Relaxed point defects in In3Ga5O9N2 (P3m1)

Each is one defect in a periodic cell, named by the atoms that it adds and removes. Nearby atoms may have rearranged, and its site needn't be the most stable one. Unless it was free, the lattice is the bulk crystal's, which may come from another functional.

In in place of one O atom (Ga35In22N14O62, charge -1), loosely relaxed in r2SCAN:
133
Lattice="-8.2498 2.8578 0 -6.5999 -5.7157 0 -1.65 -2.8578 23.2065" pbc="T T T"
In -8.255 -2.864 0.024
In -9.895 -0.013 0.047
In -8.248 2.849 0.036
In -11.544 -2.866 0.053
In -4.944 -2.862 0.112
In -6.591 0.001 0.065
In -3.302 -0.003 0.083
O -6.609 -3.819 1.136
O -8.233 -0.971 1.138
O -1.649 -0.972 1.142
O -6.597 1.914 1.141
O -9.896 -3.814 1.152
O -11.545 -0.956 1.155
O -4.95 -0.956 1.162
Ga -13.196 -3.815 3.068
Ga -9.898 -3.819 3.074
Ga -6.604 -3.821 3.054
Ga -11.545 -0.963 3.082
Ga -8.243 -0.963 3.065
Ga -4.949 -0.959 3.09
Ga -1.648 -0.967 3.068
N -6.6 -5.724 3.509
N -11.55 -2.872 3.513
N -8.245 -2.872 3.514
N -4.958 -2.876 3.507
N -9.892 -0.015 3.509
N -6.601 -0.006 3.508
N -3.294 -0.013 3.509
Ga -6.601 -5.73 5.509
Ga -11.556 -2.872 5.523
Ga -8.252 -2.868 5.516
Ga -4.949 -2.869 5.511
O -11.55 -0.966 5.549
Ga -9.898 -0.015 5.518
Ga -6.601 -0.016 5.521
Ga -3.296 -0.006 5.519
O -13.204 -3.828 5.575
O -9.904 -3.818 5.561
O -6.599 -3.824 5.615
O -8.249 -0.966 5.564
O -4.946 -0.962 5.55
O -1.651 -0.965 5.563
O -6.602 -5.747 7.469
O -11.566 -2.86 7.473
O -8.27 -2.867 7.47
O -4.927 -2.86 7.465
O -9.9 -0.012 7.465
O -6.599 -0.033 7.473
O -3.293 0.003 7.471
In -6.599 -3.824 8.425
In -13.2 -3.841 8.508
In -9.925 -3.815 8.527
In -11.542 -0.953 8.526
In -8.259 -0.97 8.522
In -4.934 -0.953 8.517
In -1.653 -0.971 8.512
O -6.577 -1.947 9.545
O -11.569 -4.777 9.589
O -8.238 -4.756 9.559
O -4.971 -4.771 9.56
O -9.909 -1.922 9.563
O -3.298 -1.903 9.572
O -8.251 0.938 9.563
Ga -8.362 -4.809 11.45
Ga -6.578 -1.82 11.439
O -8.263 -1 11.431
O -8.245 -6.699 11.498
Ga -4.843 -4.827 11.45
O -13.221 -3.866 11.521
O -9.968 -3.791 11.481
O -11.5 -0.929 11.464
O -4.902 -0.944 11.505
Ga -8.267 0.9 11.522
Ga -11.568 -4.774 11.601
O -6.599 -3.822 11.577
Ga -9.898 -1.91 11.556
Ga -3.282 -1.911 11.559
O -8.509 -4.848 13.381
O -4.69 -4.848 13.373
O -6.571 -1.691 13.41
O -9.877 -1.934 13.544
O -8.295 0.782 13.454
O -11.583 -4.791 13.591
O -3.297 -1.927 13.553
In -6.599 -3.782 13.695
In -8.182 -6.698 14.568
In -13.302 -3.855 14.571
In -9.95 -3.815 14.655
In -11.523 -0.965 14.655
In -8.243 -1.024 14.687
In -4.916 -0.991 14.693
O -9.844 -5.708 15.779
O -11.62 -2.858 15.778
O -6.584 -0.079 15.778
O -9.88 -0.021 15.779
O -8.482 -2.811 15.888
O -4.719 -2.793 15.898
In -6.572 -4.481 16.093
Ga -13.189 -5.734 17.708
Ga -9.902 -5.698 17.718
Ga -11.54 -2.853 17.715
Ga -9.906 0.01 17.707
Ga -8.309 -2.812 17.811
Ga -4.866 -2.817 17.828
Ga -6.603 -5.765 18.132
N -11.558 -4.765 18.218
N -6.587 -1.918 18.239
N -14.844 -4.839 18.289
N -9.938 -1.869 18.274
N -3.243 -1.857 18.284
N -8.356 -4.725 18.361
N -4.845 -4.74 18.354
O -6.602 -5.723 20.232
Ga -11.551 -4.773 20.233
Ga -14.845 -4.821 20.296
Ga -8.307 -4.73 20.315
Ga -4.89 -4.749 20.312
O -4.932 -2.831 20.337
Ga -9.913 -1.898 20.262
Ga -6.588 -1.901 20.254
Ga -3.279 -1.886 20.276
O -13.182 -5.724 20.381
O -11.519 -2.895 20.426
O -8.249 -2.816 20.364
O -9.906 -0.006 20.431
O -9.934 -5.72 20.457
O -8.211 -4.769 22.248
O -4.973 -4.767 22.247
O -14.837 -4.735 22.248
O -9.908 -7.643 22.267
O -11.565 -4.768 22.265
O -9.889 -1.918 22.264
O -6.591 -1.919 22.252

In in place of one O atom (Ga35In22N14O62, charge +2, atomic moments summing to 0.7 μB), loosely relaxed in r2SCAN:
133
Lattice="-8.2498 2.8578 0 -6.5999 -5.7157 0 -1.65 -2.8578 23.2065" pbc="T T T"
In -11.551 -2.871 0.027
In -8.271 -2.869 0.049
In -6.61 -0.006 0.039
In -0.026 -0.021 0.03
In -4.965 -2.874 0.135
In -9.905 -0.016 0.108
In -3.317 -0.006 0.106
O -9.915 -3.802 1.125
O -6.633 -3.838 1.12
O -11.558 -0.978 1.135
O -8.241 -0.971 1.128
O -4.971 -0.957 1.137
O -1.658 -0.959 1.132
O -6.611 1.899 1.095
Ga -13.204 -3.814 3.036
Ga -9.907 -3.812 3.077
Ga -6.612 -3.819 3.063
Ga -11.556 -0.963 3.087
Ga -8.249 -0.957 3.077
Ga -4.958 -0.951 3.089
Ga -1.654 -0.956 3.085
N -6.596 -5.724 3.507
N -11.565 -2.873 3.508
N -8.254 -2.867 3.51
N -4.965 -2.869 3.496
N -9.903 -0.01 3.5
N -6.607 0.006 3.508
N -3.304 -0.004 3.499
Ga -6.603 -5.722 5.51
Ga -11.559 -2.866 5.518
Ga -8.259 -2.86 5.521
Ga -4.954 -2.862 5.516
Ga -9.903 -0.003 5.522
Ga -6.604 -0.005 5.521
Ga -3.305 -0.001 5.527
O -9.91 -3.815 5.583
O -6.604 -3.812 5.622
O -11.554 -0.956 5.569
O -8.254 -0.954 5.581
O -4.95 -0.958 5.568
O -1.658 -0.954 5.572
O -13.205 -3.818 5.651
O -6.62 -5.722 7.49
O -8.272 -2.852 7.493
O -4.936 -2.857 7.499
O -11.545 -2.84 7.498
O -9.896 0.009 7.494
O -6.594 -0.033 7.499
O -3.305 0.005 7.511
In -13.202 -3.814 8.444
In -9.904 -3.801 8.53
In -6.604 -3.811 8.453
In -8.258 -0.951 8.516
In -4.944 -0.956 8.54
In -1.653 -0.952 8.526
In -11.548 -0.949 8.518
O -4.979 -4.778 9.637
O -11.577 -4.738 9.608
O -8.223 -4.747 9.614
O -9.914 -1.888 9.613
O -6.609 -1.937 9.598
O -3.286 -1.922 9.617
O -8.218 0.975 9.611
Ga -11.492 -4.784 11.506
Ga -8.283 -4.773 11.507
Ga -4.927 -4.761 11.508
Ga -9.892 -1.902 11.54
Ga -3.3 -1.907 11.546
Ga -6.6 -1.831 11.481
O -4.93 -0.953 11.533
Ga -8.289 0.942 11.506
O -8.261 -6.665 11.596
O -9.892 -3.79 11.567
O -8.267 -0.942 11.58
O -11.536 -0.951 11.663
O -13.185 -3.851 11.768
O -6.617 -3.772 11.762
O -11.383 -4.854 13.536
O -14.962 -4.79 13.546
O -8.357 -4.816 13.533
O -4.901 -4.75 13.528
O -6.584 -1.684 13.509
O -9.859 -1.935 13.582
O -3.32 -1.882 13.57
In -13.132 -3.977 14.141
In -6.715 -3.652 14.082
In -11.481 -0.928 14.519
In -8.279 -6.658 14.598
In -9.912 -3.796 14.697
In -4.916 -0.984 14.723
In -8.265 -0.928 14.692
O -13.179 -5.683 15.717
O -8.249 -2.859 15.719
O -9.855 -5.707 15.798
O -4.869 -2.936 15.799
O -11.669 -2.813 15.757
O -9.902 0.05 15.761
In -5.644 -5.068 16.086
Ga -13.2 -5.707 17.666
Ga -9.909 -5.722 17.746
Ga -8.229 -2.851 17.673
Ga -9.922 -0.026 17.702
Ga -11.494 -2.899 17.787
Ga -4.93 -2.776 17.82
N -4.976 -4.782 18.142
N -11.563 -4.791 18.196
N -9.883 -1.92 18.179
N -6.611 -1.889 18.184
N -3.269 -1.898 18.225
Ga -6.738 -5.813 18.268
N -14.867 -4.845 18.252
N -8.299 -4.739 18.252
O -6.61 -5.734 20.216
Ga -11.575 -4.781 20.239
O -11.587 -2.855 20.178
O -4.959 -2.898 20.178
Ga -9.914 -1.917 20.233
Ga -6.614 -1.919 20.233
O -13.198 -5.745 20.328
O -9.926 -5.723 20.29
Ga -14.857 -4.869 20.313
Ga -8.328 -4.723 20.316
O -8.266 -2.845 20.306
Ga -3.3 -1.913 20.254
O -9.922 -0.031 20.319
Ga -4.941 -4.763 20.355
O -9.944 -7.641 22.198
O -14.865 -4.75 22.221
O -8.239 -4.791 22.219
O -4.972 -4.782 22.239
O -11.555 -4.737 22.196
O -9.941 -1.941 22.199
O -6.584 -1.94 22.197

In in place of one O atom (Ga35In22N14O62, charge +4, atomic moments summing to 0.7 μB), relaxed in r2SCAN:
133
Lattice="-8.2498 2.8578 0 -6.5999 -5.7157 0 -1.65 -2.8578 23.2065" pbc="T T T"
In -14.786 -2.851 0.086
In -5.053 -2.893 0.081
In -3.447 0.23 0.814
In -9.85 -0.31 0.9
O -1.64 -1.005 1.012
O -6.706 -3.847 1.111
O -5.08 -1.057 1.117
O -6.572 1.849 1.071
O -9.908 -3.441 1.162
O -7.973 -1.09 1.16
O -11.792 -1.049 1.152
Ga -13.204 -3.83 3.021
N -3.322 0.038 3.049
Ga -6.639 -3.828 3.053
Ga -4.993 -0.975 3.141
N -9.908 -0.064 3.133
Ga -9.908 -3.727 3.192
Ga -11.642 -0.988 3.188
Ga -8.172 -0.992 3.186
Ga -1.666 -0.966 3.171
N -6.602 -5.737 3.518
N -11.603 -2.88 3.578
N -8.23 -2.876 3.607
N -5.018 -2.874 3.561
N -6.591 0.024 3.578
O -1.766 -1.01 5.365
Ga -6.62 -5.722 5.548
O -9.908 -3.929 5.483
O -11.495 -0.923 5.481
O -8.33 -0.901 5.49
O -4.878 -0.915 5.477
Ga -11.566 -2.884 5.578
Ga -8.259 -2.872 5.6
Ga -4.958 -2.856 5.573
Ga -6.602 0.022 5.578
O -13.23 -3.799 5.724
O -6.602 -3.828 5.713
Ga -9.92 -0.001 5.799
Ga -3.306 -0.028 5.846
O -6.73 -5.784 7.499
O -11.502 -2.832 7.505
O -8.325 -2.825 7.514
O -4.901 -2.83 7.505
O -6.594 -0.086 7.505
O -9.908 0.043 7.644
O -3.278 -0.017 7.677
In -13.216 -3.819 8.457
In -6.613 -3.823 8.458
In -9.915 -3.79 8.687
In -11.577 -0.962 8.65
In -8.245 -0.964 8.67
In -4.975 -0.969 8.682
In -1.638 -0.949 8.808
O -5.003 -4.795 9.608
O -11.606 -4.74 9.644
O -6.608 -1.977 9.648
O -8.219 -4.699 9.672
O -9.922 -1.889 9.68
O -3.332 -1.93 9.699
O -8.175 0.951 9.664
O -8.246 -6.672 11.565
Ga -11.567 -4.759 11.591
Ga -8.249 -4.751 11.602
Ga -4.963 -4.772 11.564
O -9.914 -3.811 11.616
Ga -9.905 -1.902 11.624
Ga -6.61 -1.913 11.599
Ga -3.316 -1.914 11.626
O -11.57 -0.968 11.641
O -8.252 -0.96 11.585
O -4.968 -0.95 11.615
Ga -8.237 0.942 11.611
O -13.206 -3.803 11.704
O -6.592 -3.813 11.715
O -14.878 -4.796 13.579
O -11.539 -4.771 13.569
O -8.276 -4.782 13.561
O -4.937 -4.761 13.588
O -9.874 -1.895 13.586
O -6.627 -1.866 13.578
O -3.302 -1.899 13.571
In -13.208 -3.82 14.529
In -6.604 -3.801 14.505
In -8.277 -6.686 14.584
In -9.881 -3.816 14.572
In -11.545 -0.956 14.57
In -4.961 -0.927 14.575
In -8.251 -0.95 14.653
O -6.652 -5.736 15.627
O -4.957 -2.805 15.642
O -9.908 -5.702 15.747
O -11.51 -2.889 15.652
O -8.214 -2.878 15.741
O -13.195 -5.691 15.758
O -9.922 -0.006 15.753
Ga -6.67 -5.762 17.484
Ga -11.486 -2.885 17.518
Ga -4.953 -2.783 17.508
Ga -8.203 -2.865 17.646
Ga -13.18 -5.699 17.67
Ga -9.915 -5.689 17.65
N -4.963 -4.766 17.747
Ga -9.899 0.007 17.671
N -9.88 -1.933 18.135
N -3.33 -1.89 18.14
N -8.234 -4.782 18.188
N -14.833 -4.745 18.169
N -11.547 -4.719 18.224
N -6.56 -1.907 18.217
Ga -5.071 -4.821 19.559
Ga -9.842 -1.88 20.095
Ga -3.308 -1.882 20.107
Ga -8.23 -4.773 20.174
Ga -14.835 -4.742 20.169
Ga -11.574 -4.696 20.239
Ga -6.545 -1.94 20.243
O -9.908 0.028 20.18
O -4.908 -3.09 20.312
O -11.712 -2.687 20.269
O -13.181 -5.732 20.396
O -9.942 -5.718 20.393
O -6.48 -5.657 20.37
O -8.224 -2.845 20.367
In -3.905 -4.234 21.983
O -8.225 -4.814 22.128
O -14.913 -4.728 22.144
O -10.01 -1.845 22.106
O -9.968 -7.792 22.174
O -11.554 -4.54 22.242
O -6.465 -1.978 22.267
In -13.217 -5.688 23.05
In -9.922 -5.738 23.055
In -8.267 -2.868 23.08

In in place of one N atom (Ga35In22N13O63, charge +2), loosely relaxed in r2SCAN:
133
Lattice="-8.2498 2.8578 0 -6.5999 -5.7157 0 -1.65 -2.8578 23.2065" pbc="T T T"
In -11.496 -2.822 0.027
In -6.543 0.027 0.009
O -1.669 -0.968 1.011
O -9.864 -3.804 1.079
O -6.554 -3.766 1.074
O -8.229 -0.893 1.066
O -6.541 1.931 1.099
O -4.656 -1.037 1.233
O -11.477 -0.702 1.213
Ga -2.957 -1.74 2.162
Ga -9.892 -3.87 2.995
Ga -6.676 -3.662 3.005
Ga -8.369 -0.915 2.979
Ga -6.574 1.788 3.025
Ga -11.614 -1.142 3.261
Ga -5.076 -0.955 3.287
In -0.907 -0.474 3.282
N -11.572 -3.008 3.548
N -8.34 -2.792 3.525
N -3.26 -0.077 3.492
N -10.016 0.059 3.488
N -4.976 -2.901 3.563
N -6.701 -0.048 3.561
O -6.638 -3.917 5.511
O -13.327 -3.754 5.52
O -11.561 -1.01 5.521
O -4.974 -0.948 5.513
O -1.473 -0.856 5.504
O -9.909 -3.856 5.638
Ga -11.575 -2.936 5.616
Ga -8.284 -2.858 5.559
Ga -4.988 -2.897 5.615
Ga -9.927 0.037 5.565
Ga -6.676 0.018 5.615
Ga -3.262 -0.028 5.574
O -8.316 -0.941 5.662
Ga -6.553 -5.664 6.088
O -11.609 -2.893 7.549
O -8.193 -2.886 7.532
O -4.998 -2.887 7.533
O -3.25 -0.073 7.521
O -9.957 0.082 7.518
O -6.588 0.066 7.542
O -6.588 -5.704 7.872
In -9.888 -3.817 8.53
In -8.269 -0.944 8.517
In -11.552 -0.959 8.58
In -4.949 -0.953 8.574
In -13.162 -3.837 8.846
In -6.606 -3.755 8.835
In -1.694 -0.972 8.814
O -9.893 -1.905 9.637
O -11.464 -4.796 9.692
O -8.315 -4.726 9.722
O -4.888 -4.722 9.732
O -3.368 -1.944 9.705
O -6.608 -1.812 9.69
O -8.265 0.876 9.715
O -8.25 -6.662 11.598
O -13.188 -3.815 11.576
O -6.593 -3.791 11.586
Ga -9.888 -1.899 11.603
Ga -11.525 -4.761 11.656
Ga -4.927 -4.751 11.672
Ga -8.255 -4.744 11.669
O -9.9 -3.788 11.712
Ga -6.594 -1.879 11.655
Ga -3.303 -1.905 11.658
O -8.25 -0.959 11.71
O -11.522 -0.947 11.71
O -4.943 -0.943 11.701
Ga -8.249 0.942 11.668
O -8.217 -4.761 13.609
O -4.958 -4.764 13.605
O -14.833 -4.73 13.608
O -11.557 -4.74 13.614
O -9.882 -1.893 13.613
O -6.58 -1.915 13.616
O -3.271 -1.877 13.613
In -9.884 -3.791 14.615
In -11.527 -0.939 14.605
In -8.235 -0.944 14.62
In -4.934 -0.938 14.625
In -8.23 -6.652 14.665
In -13.187 -3.799 14.67
In -6.584 -3.798 14.669
O -13.184 -5.712 15.733
O -9.885 -5.688 15.731
O -11.536 -2.832 15.73
O -8.236 -2.846 15.739
O -4.912 -2.85 15.727
O -9.876 0.018 15.732
O -6.575 -5.697 15.757
Ga -11.511 -2.828 17.644
Ga -4.905 -2.831 17.646
Ga -13.163 -5.697 17.664
Ga -9.863 -5.68 17.657
Ga -6.565 -5.693 17.687
Ga -8.212 -2.837 17.666
Ga -9.861 0.029 17.652
N -14.811 -4.744 18.135
N -11.514 -4.729 18.13
N -8.214 -4.744 18.138
N -9.871 -1.879 18.132
N -6.55 -1.893 18.128
N -3.265 -1.88 18.133
N -4.904 -4.736 18.153
Ga -14.796 -4.741 20.137
Ga -11.509 -4.749 20.118
Ga -8.212 -4.729 20.143
Ga -4.911 -4.736 20.127
Ga -9.842 -1.868 20.117
Ga -6.565 -1.88 20.125
Ga -3.239 -1.862 20.116
O -13.156 -5.698 20.221
O -8.204 -2.832 20.213
O -9.856 -5.677 20.259
O -6.569 -5.696 20.258
O -11.493 -2.838 20.343
O -4.9 -2.813 20.334
O -9.844 0.038 20.263
O -9.795 -7.559 22.14
O -4.931 -4.743 22.122
O -9.787 -1.842 22.135
O -11.531 -4.8 22.155
O -14.741 -4.735 22.177
O -8.2 -4.693 22.177
O -6.612 -1.862 22.162
In -11.455 -2.85 22.927
In -4.899 -2.773 22.956
In -16.421 -5.67 23.12
In -6.571 -5.69 23.129
In -9.853 -5.676 23.188

In in place of one N atom (Ga35In22N13O63, charge +4), loosely relaxed in r2SCAN:
133
Lattice="-8.2498 2.8578 0 -6.5999 -5.7157 0 -1.65 -2.8578 23.2065" pbc="T T T"
O -9.875 -3.817 1.128
O -11.568 -0.972 1.127
O -4.949 -0.953 1.126
O -8.256 -0.928 1.128
O -6.591 -3.81 1.198
O -1.656 -0.948 1.189
O -6.605 1.9 1.195
In -6.604 -5.715 2.182
Ga -9.827 -3.79 3.03
Ga -11.572 -1.031 3.027
Ga -4.943 -0.958 3.023
Ga -8.304 -0.892 3.031
Ga -6.584 -3.353 3.203
Ga -2.044 -1.162 3.202
Ga -6.225 1.666 3.205
N -11.451 -2.869 3.57
N -8.299 -2.763 3.568
N -4.846 -2.809 3.572
N -9.967 -0.083 3.57
N -6.591 -0.115 3.57
N -3.393 0.056 3.57
O -6.597 -3.932 5.345
O -13.309 -3.758 5.345
O -1.55 -0.887 5.35
O -9.901 -3.806 5.645
Ga -8.267 -2.862 5.622
Ga -4.928 -2.866 5.631
Ga -11.548 -2.845 5.623
O -8.256 -0.954 5.642
Ga -9.892 -0.009 5.623
Ga -6.614 -0.02 5.632
Ga -3.309 0.02 5.632
O -11.545 -0.957 5.651
O -4.95 -0.957 5.667
Ga -6.602 -5.718 5.922
O -11.623 -2.911 7.525
O -8.172 -2.895 7.525
O -5.035 -2.912 7.529
O -3.215 -0.048 7.529
O -9.907 0.086 7.526
O -6.604 0.096 7.529
O -6.599 -5.717 7.714
In -4.951 -0.954 8.542
In -9.892 -3.813 8.556
In -11.555 -0.961 8.552
In -8.255 -0.946 8.555
In -13.178 -3.826 8.814
In -6.599 -3.786 8.812
In -1.674 -0.966 8.81
O -9.902 -1.906 9.613
O -11.479 -4.804 9.658
O -8.299 -4.731 9.697
O -4.895 -4.738 9.698
O -3.37 -1.949 9.658
O -6.603 -1.825 9.658
O -8.257 0.892 9.698
O -8.263 -6.67 11.549
O -13.193 -3.822 11.543
O -6.595 -3.8 11.545
Ga -11.532 -4.771 11.624
Ga -9.9 -1.906 11.602
Ga -6.601 -1.885 11.621
Ga -3.317 -1.916 11.622
Ga -4.933 -4.76 11.651
Ga -8.261 -4.75 11.652
O -9.907 -3.796 11.668
O -11.534 -0.956 11.676
O -8.261 -0.965 11.673
O -4.95 -0.952 11.67
Ga -8.255 0.938 11.652
O -8.233 -4.77 13.584
O -4.972 -4.776 13.583
O -14.847 -4.737 13.585
O -11.571 -4.75 13.587
O -9.9 -1.907 13.595
O -6.596 -1.927 13.583
O -3.282 -1.89 13.584
In -8.25 -6.662 14.633
In -13.2 -3.81 14.645
In -9.904 -3.806 14.597
In -6.599 -3.809 14.635
In -11.549 -0.951 14.581
In -8.247 -0.956 14.583
In -4.949 -0.95 14.589
O -13.205 -5.726 15.719
O -9.904 -5.704 15.718
O -6.601 -5.711 15.735
O -8.25 -2.861 15.72
O -4.94 -2.856 15.713
O -11.555 -2.847 15.724
O -9.893 0.002 15.706
Ga -13.188 -5.723 17.632
Ga -9.9 -5.697 17.632
Ga -6.599 -5.698 17.643
Ga -11.559 -2.856 17.634
Ga -8.238 -2.86 17.625
Ga -4.955 -2.86 17.622
Ga -9.896 0.002 17.598
N -14.852 -4.764 18.117
N -11.552 -4.762 18.142
N -8.249 -4.762 18.146
N -4.949 -4.757 18.146
N -9.894 -1.902 18.117
N -6.598 -1.911 18.141
N -3.296 -1.909 18.113
Ga -11.553 -4.763 20.139
Ga -8.245 -4.773 20.135
Ga -14.797 -4.734 20.06
Ga -4.944 -4.749 20.135
Ga -9.9 -1.969 20.059
Ga -6.611 -1.907 20.132
Ga -3.352 -1.872 20.057
O -13.196 -5.723 20.289
O -9.9 -5.707 20.286
O -6.587 -5.706 20.309
O -11.558 -2.859 20.288
O -8.247 -2.874 20.319
O -4.963 -2.847 20.321
O -9.901 0 20.332
O -9.971 -7.569 22.162
O -11.55 -4.763 22.188
O -8.247 -4.805 22.212
O -14.77 -4.723 22.159
O -4.918 -4.742 22.209
O -9.907 -1.996 22.158
O -6.636 -1.888 22.213
In -9.899 -0.002 22.51
In -13.176 -5.717 23.188
In -9.912 -5.694 23.191
In -6.573 -5.699 23.173
In -11.563 -2.879 23.187
In -8.25 -2.889 23.171
In -4.977 -2.843 23.168

In in place of one N atom (Ga35In22N13O63, charge +3, atomic moments summing to 0.7 μB), loosely relaxed in r2SCAN:
133
Lattice="-8.2498 2.8578 0 -6.5999 -5.7157 0 -1.65 -2.8578 23.2065" pbc="T T T"
In -11.498 -2.835 0.026
In -6.553 0.03 0.01
O -1.674 -0.969 1.03
O -9.866 -3.804 1.089
O -6.554 -3.77 1.09
O -8.226 -0.892 1.08
O -6.542 1.927 1.112
O -4.657 -1.041 1.246
O -11.483 -0.693 1.23
Ga -2.979 -1.748 2.15
Ga -9.89 -3.87 3
Ga -6.666 -3.644 3.01
Ga -8.369 -0.912 2.99
Ga -6.564 1.798 3.033
Ga -11.61 -1.137 3.267
Ga -5.076 -0.943 3.293
In -0.917 -0.484 3.28
N -8.339 -2.792 3.528
N -3.252 -0.083 3.492
N -10.016 0.07 3.489
N -11.564 -3 3.554
N -4.966 -2.891 3.57
N -6.699 -0.038 3.563
O -6.633 -3.915 5.494
O -13.324 -3.75 5.507
O -11.557 -1.005 5.514
O -4.976 -0.943 5.507
O -1.476 -0.855 5.497
O -9.907 -3.857 5.621
Ga -11.57 -2.932 5.619
Ga -8.283 -2.859 5.562
Ga -4.984 -2.894 5.618
O -8.316 -0.942 5.639
Ga -9.925 0.037 5.568
Ga -6.679 0.021 5.617
Ga -3.264 -0.027 5.576
Ga -6.552 -5.662 6.076
O -11.605 -2.893 7.539
O -8.195 -2.885 7.519
O -4.995 -2.887 7.522
O -3.251 -0.072 7.51
O -9.953 0.078 7.507
O -6.593 0.063 7.531
O -6.587 -5.703 7.857
In -9.888 -3.816 8.532
In -8.269 -0.947 8.523
In -11.549 -0.96 8.579
In -4.949 -0.954 8.569
In -13.163 -3.836 8.841
In -6.605 -3.757 8.83
In -1.693 -0.973 8.809
O -9.892 -1.907 9.624
O -11.467 -4.797 9.675
O -8.314 -4.728 9.708
O -4.888 -4.723 9.717
O -3.366 -1.944 9.689
O -6.606 -1.815 9.673
O -8.264 0.876 9.701
O -8.25 -6.663 11.581
Ga -11.526 -4.763 11.648
O -13.188 -3.816 11.558
O -6.593 -3.792 11.567
Ga -9.889 -1.901 11.602
Ga -6.593 -1.881 11.648
Ga -4.927 -4.752 11.667
Ga -8.255 -4.745 11.665
O -9.901 -3.79 11.691
Ga -3.303 -1.907 11.653
O -8.249 -0.962 11.688
O -11.521 -0.948 11.689
O -4.943 -0.945 11.679
Ga -8.25 0.941 11.663
O -8.217 -4.762 13.6
O -4.956 -4.764 13.596
O -14.833 -4.733 13.599
O -11.556 -4.743 13.604
O -9.883 -1.894 13.604
O -6.58 -1.915 13.606
O -3.272 -1.879 13.605
In -9.885 -3.793 14.613
In -11.527 -0.94 14.606
In -8.234 -0.945 14.617
In -4.934 -0.939 14.622
In -8.23 -6.653 14.66
In -13.186 -3.8 14.663
In -6.584 -3.798 14.664
O -13.183 -5.712 15.73
O -9.885 -5.689 15.728
O -4.913 -2.85 15.727
O -11.537 -2.834 15.73
O -8.235 -2.846 15.735
O -9.875 0.018 15.73
O -6.574 -5.697 15.752
Ga -11.512 -2.829 17.644
Ga -4.905 -2.832 17.646
Ga -9.861 0.029 17.649
Ga -13.163 -5.697 17.659
Ga -9.863 -5.681 17.653
Ga -6.565 -5.693 17.68
Ga -8.213 -2.837 17.66
N -14.809 -4.744 18.141
N -11.514 -4.731 18.14
N -8.215 -4.745 18.143
N -9.871 -1.879 18.139
N -6.552 -1.894 18.135
N -3.265 -1.88 18.142
N -4.906 -4.737 18.165
Ga -11.511 -4.752 20.124
Ga -14.795 -4.741 20.136
Ga -8.213 -4.728 20.14
Ga -4.913 -4.737 20.134
Ga -9.844 -1.867 20.12
Ga -6.567 -1.882 20.126
Ga -3.237 -1.861 20.122
O -8.207 -2.833 20.242
O -13.156 -5.702 20.254
O -9.855 -5.674 20.289
O -6.574 -5.696 20.291
O -9.842 0.039 20.288
O -11.493 -2.84 20.367
O -4.899 -2.81 20.361
O -4.932 -4.745 22.138
O -9.792 -7.556 22.16
O -11.533 -4.8 22.181
O -14.739 -4.737 22.198
O -8.202 -4.69 22.201
O -6.616 -1.873 22.183
O -9.793 -1.837 22.154
In -11.459 -2.848 22.932
In -4.897 -2.776 22.955
In -16.42 -5.667 23.127
In -6.574 -5.691 23.128
In -9.851 -5.676 23.198
